Relaxed structures from a DFT study of S substituting for Si at the metastable form of the coincidence interface of C54 TiSi2(001) with N-terminated TiN(111)

They can include metastable forms and reference structures, such as a clean host or a free molecule. Learned potentials proposed many of the starting structures, and made any amorphous part.

A periodic cell (N76SSi79Ti97), relaxed in r2SCAN with the first 59 atoms held:
253
Lattice="11.873 4.1324 0 2.3153 12.3972 0 0.2345 0.0124 21.0248" pbc="T T T"
Ti 6.356 7.856 17.347
Ti 3.435 8.077 17.347
Ti 5.11 10.427 17.323
Ti 6.681 12.847 17.29
Ti 1.513 0.639 17.364
Ti 5.979 2.877 17.383
Ti 3.102 3.053 17.412
Ti 10.534 5.026 17.408
Ti 7.616 5.262 17.356
Ti 4.733 5.464 17.391
Ti 12.098 7.407 17.391
Ti 9.21 7.651 17.359
Ti 10.799 10.035 17.421
Ti 7.928 10.238 17.39
Ti 2.23 10.663 17.45
Ti 9.538 12.677 17.424
Ti 11.206 15.053 17.409
Ti 1.791 5.681 17.458
Ti 12.423 12.433 17.457
N 4.486 2.087 18.432
N 7.726 6.929 18.438
N 1.609 2.26 18.488
N 6.113 4.529 18.548
N 10.602 6.675 18.456
N 1.984 7.333 18.47
N 6.452 9.472 18.51
N 5.291 12.108 18.544
N 3.703 9.65 18.623
N 10.833 11.763 18.592
N 7.948 11.984 18.611
N 9.711 14.342 18.601
N 14.264 16.41 18.648
N 9.004 4.4 18.669
N 12.093 9.033 18.698
N 9.258 9.31 18.657
N 12.606 14.183 18.709
N 4.814 7.095 19.03
N 3.217 4.712 19.062
Si 6.618 12.36 19.894
Si 4.128 8.533 19.989
Ti 9.077 11.016 20.009
Ti 4.155 11.219 19.973
Si 8.97 5.514 20.142
Si 1.839 1.852 20.22
Ti 4.311 2.91 20.194
Si 4.253 5.746 20.193
Ti 6.744 7.011 20.166
Ti 11.431 7.12 20.215
Si 9.136 8.355 20.225
Si 6.536 9.832 20.239
Si 9.004 14.188 20.235
Ti 11.276 15.274 20.156
Si 6.627 4.293 20.251
Si 11.645 4.557 20.297
Si 11.561 9.672 20.328
Si 11.361 12.067 20.288
Si 13.204 13.62 20.29
Si 1.997 4.238 20.426
Ti 1.834 7.019 20.368
Ti 2.779 9.048 1.203
Ti 7.573 9.055 1.248
Si 7.536 11.795 1.214
Ti 5.226 13.232 1.184
Ti 9.919 13.182 1.245
Ti 9.965 4.929 1.287
Ti 5.215 4.976 1.295
Si 5.183 7.695 1.303
Si 9.961 10.432 1.336
Si 5.193 10.552 1.272
Si 2.749 11.751 1.278
Si 5.259 2.229 1.384
Si 0.532 2.259 1.409
Si 7.542 3.525 1.363
Si 2.879 3.571 1.399
Si 2.905 6.324 1.375
Si 7.662 6.353 1.369
Si 9.937 7.635 1.388
Ti 12.383 9.079 1.45
Si 12.321 14.651 1.351
Si 12.267 11.76 1.503
Ti 0.434 0.784 3.43
Si 2.852 2.168 3.441
Si 2.767 7.708 3.45
Ti 5.173 9.097 3.4
Si 2.836 10.451 3.434
Si 7.576 10.484 3.392
Si 5.119 11.831 3.368
Si 9.872 11.801 3.449
Ti 7.532 13.187 3.434
Si 5.176 3.555 3.46
Si 9.909 3.551 3.491
Ti 7.579 4.931 3.493
Ti 2.82 4.955 3.491
Si 9.974 6.319 3.48
Si 5.245 6.364 3.455
Si 7.548 7.679 3.457
Si 12.276 7.657 3.504
Ti 9.931 9.077 3.467
Si 12.334 10.478 3.549
Ti 12.287 13.224 3.507
Si 9.95 14.581 3.463
Si 6.391 8.418 5.538
Si 8.683 9.805 5.545
Ti 6.326 11.176 5.527
Si 3.982 12.504 5.485
Si 4.002 1.501 5.574
Ti 1.649 2.884 5.578
Ti 6.377 2.871 5.595
Si 8.777 4.193 5.621
Si 4.044 4.265 5.593
Si 1.595 5.606 5.614
Si 6.327 5.566 5.625
Si 11.138 5.561 5.607
Ti 3.999 7.039 5.594
Ti 8.744 6.994 5.639
Si 11.138 8.452 5.577
Si 3.931 9.717 5.558
Ti 11.081 11.145 5.644
Si 8.748 12.578 5.635
Ti 13.468 15.215 5.616
Si 1.657 8.384 5.654
Si 11.027 13.825 5.661
Si 1.826 1.386 7.567
Ti 10.793 7.061 7.581
Si 8.392 8.503 7.644
Si 6.287 9.769 7.596
Ti 4.007 11.156 7.647
Ti 3.969 2.9 7.747
Si 11.165 4.145 7.746
Si 1.681 4.297 7.746
Si 3.903 5.593 7.659
Ti 6.287 7.018 7.687
Si 6.392 4.258 7.849
Si 8.669 5.455 7.815
Ti 1.608 6.908 7.78
Si 4.029 8.363 7.848
Si 11.254 9.712 7.771
Ti 8.639 11.11 7.77
Si 6.41 12.547 7.795
Si 11.073 12.493 7.826
Si 8.639 13.898 7.828
Ti 11.046 15.226 7.805
Si 13.352 13.821 7.855
S 12.262 6.562 9.142
Si 9.597 9.33 9.444
Si 8.003 6.936 9.524
Si 3.192 9.789 9.546
Si 5.835 10.984 9.698
Si 5.619 8.092 9.822
Ti 4.94 5.439 9.919
Ti 3.806 12.88 9.944
Ti 10.473 5.116 10.025
Si 9.434 11.889 10.011
Ti 12.438 12.525 10.042
Ti 6.057 2.835 10.071
Si 3.194 3.02 10.184
Si 1.684 5.749 10.17
Si 11.211 15.104 10.296
N 6.226 9.505 10.771
N 3.147 4.733 10.924
N 4.887 7.122 11.119
N 10.866 11.773 11.098
N 5.255 12.042 11.1
N 4.502 2.203 11.189
N 1.847 2.311 11.216
N 11.879 4.11 11.157
N 9.025 4.234 11.245
N 6.115 4.494 11.188
N 7.776 6.912 11.227
N 1.896 7.282 11.171
N 12.342 9.136 11.229
N 9.401 9.275 11.17
N 3.483 9.694 11.247
N 8.185 11.919 11.243
N 12.462 14.15 11.224
N 9.776 14.373 11.205
N 10.629 6.637 11.296
Ti 10.801 8.298 12.257
Ti 7.891 8.58 12.331
Ti 6.638 11.18 12.335
Ti 3.124 1.327 12.396
Ti 1.742 3.982 12.435
Ti 12.082 5.766 12.413
Ti 9.133 5.95 12.402
Ti 6.251 6.155 12.385
Ti 3.309 6.452 12.37
Ti 4.923 8.79 12.38
Ti 2.028 8.994 12.395
Ti 12.271 10.767 12.45
Ti 3.682 11.39 12.369
Ti 8.211 13.578 12.383
Ti 12.787 15.759 12.439
Ti 7.475 3.65 12.46
Ti 4.623 3.828 12.5
Ti 9.504 10.942 12.457
Ti 11.003 13.387 12.504
N 1.537 0.657 13.634
N 4.718 5.487 13.643
N 12.125 7.433 13.636
N 9.24 7.646 13.603
N 6.35 7.859 13.589
N 3.441 8.062 13.631
N 7.965 10.217 13.615
N 5.09 10.44 13.593
N 6.735 12.824 13.648
N 6.004 2.858 13.663
N 3.132 3.058 13.669
N 10.536 5.026 13.658
N 7.635 5.263 13.677
N 1.852 5.68 13.657
N 10.843 10.002 13.675
N 2.214 10.656 13.669
N 12.434 12.415 13.684
N 9.574 12.632 13.698
N 11.214 15.048 13.703
Ti 8.085 11.891 14.844
Ti 5.192 12.091 14.842
Ti 4.505 2.154 14.892
Ti 1.637 2.345 14.883
Ti 9.016 4.3 14.909
Ti 6.123 4.53 14.928
Ti 3.245 4.752 14.932
Ti 10.634 6.698 14.879
Ti 7.708 6.912 14.857
Ti 4.852 7.11 14.855
Ti 1.967 7.32 14.944
Ti 12.226 9.085 14.895
Ti 9.348 9.305 14.87
Ti 6.461 9.502 14.865
Ti 3.583 9.722 14.87
Ti 12.588 14.067 14.933
Ti 9.701 14.315 14.926
Ti 14.201 16.464 14.932
Ti 10.969 11.701 14.977
N 3 1.402 16.104
N 12.01 5.741 16.131
N 9.129 5.975 16.132
N 6.209 6.183 16.142
N 10.726 8.38 16.14
N 7.831 8.576 16.102
N 4.965 8.769 16.092
N 6.585 11.165 16.074
N 3.712 11.373 16.139
N 8.195 13.588 16.115
N 7.51 3.579 16.151
N 4.603 3.809 16.154
N 1.738 4.016 16.159
N 3.34 6.394 16.171
N 2.076 9 16.172
N 12.333 10.747 16.195
N 9.438 10.976 16.173
N 11.065 13.38 16.185
N 12.714 15.744 16.174

A slab (N76SSi79Ti97, net moment 1.5 μB), relaxed in r2SCAN with the first 59 atoms held:
253
Lattice="11.873 4.1324 0 2.3153 12.3972 0 0 0 33.23" pbc="T T F"
Ti 6.681 12.847 12.448
Ti 1.513 0.639 12.522
Ti 5.979 2.877 12.541
Ti 7.616 5.262 12.514
Ti 4.733 5.464 12.549
Ti 12.098 7.407 12.549
Ti 9.21 7.651 12.517
Ti 6.356 7.856 12.505
Ti 3.435 8.077 12.505
Ti 7.928 10.238 12.548
Ti 5.11 10.427 12.481
Ti 3.102 3.053 12.57
Ti 10.534 5.026 12.566
Ti 1.791 5.681 12.616
Ti 10.799 10.035 12.579
Ti 2.23 10.663 12.608
Ti 12.423 12.433 12.615
Ti 9.538 12.677 12.582
Ti 11.206 15.053 12.567
N 4.486 2.087 13.59
N 1.609 2.26 13.645
N 10.602 6.675 13.614
N 7.726 6.929 13.596
N 1.984 7.333 13.628
N 6.113 4.529 13.705
N 6.452 9.472 13.668
N 5.291 12.108 13.702
N 9.004 4.4 13.827
N 9.258 9.31 13.815
N 3.703 9.65 13.781
N 10.833 11.763 13.75
N 7.948 11.984 13.769
N 2.391 12.278 13.806
N 9.711 14.342 13.759
N 12.093 9.033 13.856
N 12.606 14.183 13.867
N 3.217 4.712 14.22
N 4.814 7.095 14.188
Si 4.128 8.533 15.147
Ti 4.155 11.219 15.131
Si 6.618 12.36 15.052
Ti 9.077 11.016 15.167
Si 8.97 5.514 15.3
Ti 6.744 7.011 15.324
Ti 11.276 15.274 15.314
Si 1.839 1.852 15.378
Ti 4.311 2.91 15.352
Si 6.627 4.293 15.409
Si 4.253 5.746 15.351
Ti 11.431 7.12 15.373
Si 9.136 8.355 15.383
Si 6.536 9.832 15.397
Si 11.361 12.067 15.446
Si 13.204 13.62 15.448
Si 9.004 14.188 15.393
Si 11.645 4.557 15.455
Ti 1.834 7.019 15.526
Si 11.561 9.672 15.485
Si 1.997 4.238 15.583
N 4.492 2.131 6.512
N 1.606 2.35 6.52
N 8.991 4.295 6.523
N 6.107 4.516 6.523
N 3.222 4.738 6.53
N 10.604 6.695 6.522
N 7.722 6.906 6.512
N 4.834 7.121 6.518
N 1.954 7.342 6.543
N 12.217 9.093 6.538
N 9.342 9.304 6.518
N 6.456 9.517 6.503
N 3.566 9.732 6.517
N 10.96 11.694 6.539
N 8.079 11.915 6.509
N 5.188 12.133 6.5
N 2.306 12.348 6.519
N 12.568 14.083 6.536
N 9.697 14.304 6.526
Ti 2.987 1.402 7.331
Ti 11.981 5.747 7.349
Ti 9.1 5.964 7.343
Ti 6.218 6.186 7.342
Ti 7.836 8.576 7.332
Ti 4.951 8.792 7.333
Ti 9.45 10.969 7.347
Ti 6.569 11.188 7.318
Ti 3.688 11.401 7.332
Ti 8.185 13.583 7.337
Ti 7.484 3.575 7.351
Ti 4.6 3.794 7.351
Ti 1.721 4.011 7.361
Ti 3.334 6.402 7.363
Ti 10.717 8.356 7.354
Ti 2.071 9.008 7.37
Ti 12.329 10.752 7.383
Ti 11.067 13.358 7.368
Ti 12.682 15.75 7.355
N 1.493 0.676 8.874
N 5.998 2.849 8.876
N 3.105 3.077 8.881
N 10.494 5.024 8.886
N 7.62 5.236 8.879
N 4.72 5.457 8.894
N 1.838 5.677 8.906
N 12.101 7.426 8.885
N 9.222 7.636 8.881
N 6.335 7.842 8.867
N 3.453 8.063 8.886
N 10.834 10.031 8.91
N 7.962 10.245 8.867
N 5.069 10.464 8.857
N 2.19 10.673 8.89
N 12.447 12.419 8.912
N 9.579 12.639 8.891
N 6.693 12.862 8.865
N 11.199 15.027 8.9
Ti 4.495 2.157 10.019
Ti 1.605 2.348 10.043
Ti 9 4.295 10.035
Ti 10.61 6.686 10.037
Ti 7.711 6.892 10.024
Ti 4.83 7.116 10.023
Ti 9.339 9.3 10.03
Ti 6.451 9.513 10.017
Ti 3.571 9.724 10.036
Ti 8.079 11.912 10.008
Ti 5.183 12.124 9.986
Ti 9.697 14.315 10.037
Ti 6.108 4.52 10.07
Ti 3.227 4.74 10.069
Ti 1.955 7.326 10.096
Ti 12.222 9.088 10.064
Ti 10.96 11.697 10.091
Ti 2.311 12.333 10.059
Ti 12.584 14.076 10.069
N 6.578 11.177 11.229
N 2.993 1.411 11.26
N 7.504 3.576 11.299
N 4.599 3.806 11.309
N 1.727 4.014 11.32
N 12.001 5.738 11.29
N 9.12 5.966 11.294
N 6.206 6.177 11.291
N 3.331 6.391 11.328
N 10.719 8.375 11.299
N 7.827 8.576 11.267
N 4.96 8.772 11.256
N 2.068 9.005 11.328
N 9.433 10.984 11.322
N 3.706 11.385 11.295
N 11.063 13.374 11.332
N 8.193 13.595 11.264
N 12.706 15.745 11.328
N 12.322 10.753 11.353
Ti 3.024 9.069 17.385
Ti 7.819 9.078 17.428
Si 7.787 11.816 17.411
Ti 10.168 13.204 17.443
Ti 5.476 13.252 17.379
Ti 5.462 4.985 17.484
Ti 10.215 4.954 17.464
Si 7.911 6.37 17.546
Si 5.43 7.718 17.485
Si 10.207 10.436 17.529
Si 5.449 10.577 17.471
Si 3 11.784 17.473
Si 12.571 14.677 17.528
Si 0.786 2.268 17.616
Si 5.505 2.252 17.582
Si 7.785 3.544 17.551
Si 3.119 3.587 17.596
Si 3.15 6.331 17.556
Si 10.187 7.662 17.575
Ti 12.632 9.088 17.644
Si 12.513 11.763 17.699
Si 3.126 2.19 19.648
Si 10.258 6.331 19.648
Si 5.527 6.371 19.618
Si 3.036 7.736 19.614
Si 7.822 7.709 19.616
Ti 5.441 9.115 19.599
Si 3.106 10.476 19.603
Si 7.853 10.502 19.578
Si 10.155 11.812 19.637
Si 5.382 11.855 19.587
Ti 7.805 13.204 19.633
Ti 0.723 0.795 19.656
Si 0.706 3.545 19.73
Si 5.455 3.565 19.683
Si 10.157 3.586 19.657
Ti 3.116 4.972 19.697
Ti 7.848 4.957 19.678
Ti 10.222 9.083 19.679
Ti 12.548 13.254 19.686
Si 10.211 14.606 19.67
Si 12.627 10.473 19.754
Ti 4.273 7.005 21.701
Si 6.667 8.393 21.725
Si 8.959 9.804 21.744
Ti 6.599 11.161 21.724
Ti 13.737 15.29 21.744
Si 4.265 1.512 21.774
Ti 1.938 2.9 21.829
Ti 6.682 2.883 21.847
Si 4.336 4.28 21.83
Si 9.062 4.262 21.811
Si 1.897 5.627 21.846
Si 6.615 5.631 21.82
Si 11.393 5.643 21.802
Ti 9.041 7.042 21.752
Si 1.91 8.415 21.803
Si 11.412 8.443 21.848
Si 4.24 9.772 21.766
Ti 11.371 11.146 21.816
Si 4.271 12.539 21.783
Si 9.056 12.561 21.793
Si 11.324 13.87 21.879
Si 4.326 8.302 23.756
Si 8.863 8.483 23.82
Si 6.736 9.743 23.804
Si 1.887 1.476 23.914
Si 11.515 4.294 23.861
Si 4.227 5.658 23.884
Si 9.015 5.654 23.886
Si 6.611 12.552 23.909
Si 13.68 13.992 23.868
Ti 4.325 2.876 23.984
Si 6.744 4.431 24.035
Ti 1.987 7.062 23.979
Ti 6.656 7.065 23.98
Ti 11.293 7.073 23.973
Si 11.664 9.72 23.992
Ti 4.315 11.095 23.958
Ti 8.94 11.112 23.958
Si 11.526 12.359 23.97
Si 8.755 13.745 23.965
Ti 11.456 15.327 24.045
Si 1.92 4.292 24.052
Si 3.11 8.957 25.656
Si 10.068 9.313 25.677
Si 9.962 12.695 25.717
Si 5.576 8.896 25.756
Ti 10.488 5.137 25.928
Si 9.008 7.173 25.865
Si 6.702 11.086 25.885
Si 0.895 2.223 25.989
Ti 7.145 2.86 25.974
Ti 5.164 4.859 26.021
Ti 5.248 13.182 26.046
Ti 12.449 13.476 25.985
Si 2.882 3.587 26.19
Si 4.832 2.283 26.548
S 11.711 15.595 26.739

A slab (N76Si80Ti97, net moment 1.2 μB), relaxed in r2SCAN with the first 59 atoms held:
253
Lattice="11.873 4.1324 0 2.3153 12.3972 0 0 0 33.23" pbc="T T F"
Ti 6.681 12.847 12.448
Ti 1.513 0.639 12.522
Ti 5.979 2.877 12.541
Ti 7.616 5.262 12.514
Ti 4.733 5.464 12.549
Ti 12.098 7.407 12.549
Ti 9.21 7.651 12.517
Ti 6.356 7.856 12.505
Ti 3.435 8.077 12.505
Ti 7.928 10.238 12.548
Ti 5.11 10.427 12.481
Ti 3.102 3.053 12.57
Ti 10.534 5.026 12.566
Ti 1.791 5.681 12.616
Ti 10.799 10.035 12.579
Ti 2.23 10.663 12.608
Ti 12.423 12.433 12.615
Ti 9.538 12.677 12.582
Ti 11.206 15.053 12.567
N 4.486 2.087 13.59
N 1.609 2.26 13.645
N 10.602 6.675 13.614
N 7.726 6.929 13.596
N 1.984 7.333 13.628
N 6.113 4.529 13.705
N 6.452 9.472 13.668
N 5.291 12.108 13.702
N 9.004 4.4 13.827
N 9.258 9.31 13.815
N 3.703 9.65 13.781
N 10.833 11.763 13.75
N 7.948 11.984 13.769
N 2.391 12.278 13.806
N 9.711 14.342 13.759
N 12.093 9.033 13.856
N 12.606 14.183 13.867
N 3.217 4.712 14.22
N 4.814 7.095 14.188
Si 4.128 8.533 15.147
Ti 4.155 11.219 15.131
Si 6.618 12.36 15.052
Ti 9.077 11.016 15.167
Si 8.97 5.514 15.3
Ti 6.744 7.011 15.324
Ti 11.276 15.274 15.314
Si 1.839 1.852 15.378
Ti 4.311 2.91 15.352
Si 6.627 4.293 15.409
Si 4.253 5.746 15.351
Ti 11.431 7.12 15.373
Si 9.136 8.355 15.383
Si 6.536 9.832 15.397
Si 11.361 12.067 15.446
Si 13.204 13.62 15.448
Si 9.004 14.188 15.393
Si 11.645 4.557 15.455
Ti 1.834 7.019 15.526
Si 11.561 9.672 15.485
Si 1.997 4.238 15.583
N 4.492 2.131 6.512
N 1.606 2.35 6.52
N 8.991 4.295 6.523
N 6.107 4.516 6.523
N 3.222 4.738 6.531
N 10.604 6.695 6.522
N 7.722 6.907 6.512
N 4.834 7.121 6.518
N 1.953 7.342 6.543
N 12.217 9.093 6.538
N 9.342 9.304 6.518
N 6.455 9.517 6.503
N 3.566 9.732 6.517
N 10.96 11.694 6.539
N 8.079 11.915 6.509
N 5.188 12.133 6.5
N 2.306 12.348 6.519
N 12.568 14.083 6.536
N 9.697 14.304 6.526
Ti 2.987 1.402 7.331
Ti 11.981 5.747 7.349
Ti 9.1 5.964 7.343
Ti 6.218 6.186 7.342
Ti 7.836 8.576 7.332
Ti 4.951 8.792 7.333
Ti 9.45 10.969 7.347
Ti 6.569 11.188 7.317
Ti 3.688 11.401 7.332
Ti 8.185 13.583 7.337
Ti 7.484 3.576 7.351
Ti 4.6 3.795 7.351
Ti 1.721 4.011 7.361
Ti 3.334 6.402 7.363
Ti 10.717 8.356 7.354
Ti 2.071 9.008 7.37
Ti 12.329 10.752 7.383
Ti 11.067 13.358 7.368
Ti 12.682 15.75 7.355
N 1.493 0.676 8.874
N 5.998 2.849 8.876
N 3.105 3.077 8.881
N 10.494 5.024 8.886
N 7.62 5.236 8.879
N 4.72 5.457 8.894
N 1.838 5.677 8.906
N 12.101 7.426 8.886
N 9.222 7.636 8.881
N 6.335 7.842 8.867
N 3.453 8.063 8.886
N 10.834 10.031 8.91
N 7.962 10.245 8.867
N 5.07 10.464 8.857
N 2.19 10.673 8.89
N 12.447 12.419 8.912
N 9.579 12.639 8.891
N 6.693 12.863 8.865
N 11.199 15.027 8.9
Ti 4.495 2.157 10.019
Ti 1.605 2.348 10.043
Ti 9 4.295 10.035
Ti 10.609 6.686 10.038
Ti 7.711 6.892 10.024
Ti 4.83 7.116 10.023
Ti 9.339 9.3 10.03
Ti 6.451 9.513 10.016
Ti 3.571 9.724 10.036
Ti 8.079 11.912 10.008
Ti 5.183 12.124 9.986
Ti 9.697 14.315 10.037
Ti 6.108 4.52 10.07
Ti 3.227 4.74 10.069
Ti 1.955 7.326 10.096
Ti 12.222 9.088 10.064
Ti 10.96 11.697 10.091
Ti 2.311 12.333 10.059
Ti 12.584 14.076 10.069
N 6.578 11.177 11.229
N 2.993 1.411 11.26
N 7.504 3.576 11.299
N 4.599 3.806 11.309
N 1.727 4.014 11.32
N 12.001 5.738 11.29
N 9.12 5.966 11.294
N 6.206 6.178 11.291
N 3.331 6.391 11.328
N 10.719 8.375 11.299
N 7.827 8.576 11.267
N 4.96 8.772 11.255
N 2.068 9.005 11.328
N 9.433 10.984 11.322
N 3.706 11.385 11.295
N 11.063 13.375 11.332
N 8.192 13.595 11.264
N 12.706 15.745 11.328
N 12.322 10.753 11.353
Ti 3.023 9.068 17.384
Ti 7.819 9.077 17.428
Si 7.787 11.814 17.412
Ti 10.167 13.201 17.442
Ti 5.476 13.251 17.38
Ti 5.46 4.984 17.481
Ti 10.214 4.952 17.464
Si 7.912 6.37 17.544
Si 5.43 7.717 17.484
Si 10.207 10.433 17.532
Si 5.448 10.576 17.471
Si 3 11.785 17.474
Si 12.57 14.675 17.529
Si 5.504 2.248 17.581
Si 0.786 2.266 17.619
Si 7.785 3.542 17.55
Si 3.117 3.586 17.596
Si 3.149 6.331 17.556
Si 10.185 7.66 17.578
Ti 12.63 9.086 17.647
Si 12.511 11.761 17.701
Si 3.119 2.19 19.65
Si 5.524 6.369 19.612
Si 3.029 7.736 19.614
Si 7.823 7.708 19.615
Ti 5.439 9.114 19.596
Si 3.106 10.474 19.602
Si 7.854 10.499 19.579
Si 10.157 11.811 19.642
Si 5.381 11.854 19.587
Ti 7.805 13.203 19.636
Ti 0.721 0.793 19.662
Si 0.703 3.54 19.737
Si 5.453 3.566 19.675
Si 10.158 3.586 19.657
Ti 3.11 4.973 19.694
Ti 7.847 4.956 19.676
Si 10.263 6.328 19.653
Ti 10.223 9.079 19.684
Ti 12.549 13.253 19.689
Si 10.213 14.602 19.667
Si 12.623 10.473 19.759
Ti 4.272 7.006 21.693
Ti 9.039 7.035 21.75
Si 6.67 8.397 21.718
Ti 6.601 11.163 21.723
Ti 13.738 15.287 21.743
Si 4.263 1.508 21.771
Ti 1.935 2.899 21.842
Ti 6.675 2.884 21.828
Si 9.056 4.247 21.808
Si 4.331 4.275 21.814
Si 1.895 5.627 21.848
Si 6.621 5.634 21.814
Si 11.389 5.63 21.823
Si 1.909 8.423 21.816
Si 4.24 9.774 21.762
Si 8.961 9.805 21.752
Ti 11.368 11.144 21.829
Si 4.269 12.535 21.787
Si 9.054 12.556 21.8
Si 11.413 8.433 21.858
Si 11.324 13.865 21.882
Si 4.331 8.301 23.745
Si 8.859 8.467 23.813
Si 6.753 9.751 23.797
Si 1.889 1.456 23.918
Si 11.488 4.264 23.889
Si 8.993 5.623 23.878
Si 4.231 5.659 23.85
Si 6.632 12.555 23.914
Si 13.677 14.016 23.883
Ti 4.315 2.873 23.971
Si 6.708 4.425 24.02
Ti 1.994 7.053 23.984
Ti 6.647 7.07 23.968
Ti 11.28 7.059 23.992
Si 11.64 9.709 23.998
Ti 4.331 11.091 23.956
Ti 8.972 11.114 23.98
Si 11.556 12.367 23.99
Si 8.767 13.797 23.955
Si 1.929 4.304 24.072
Ti 11.422 15.294 24.051
Si 3.134 8.968 25.641
Si 5.588 8.922 25.741
Si 10.063 9.208 25.684
Si 10.002 12.836 25.695
Si 8.883 7.112 25.848
Si 6.747 11.091 25.884
Si 0.864 2.123 25.982
Ti 7.186 2.959 26.031
Ti 5.107 4.872 26.003
Ti 10.401 5.06 25.971
Ti 5.272 13.175 26.055
Ti 12.482 13.507 26.053
Si 2.86 3.522 26.196
Si 4.851 2.285 26.527
Si 11.714 15.544 27.111
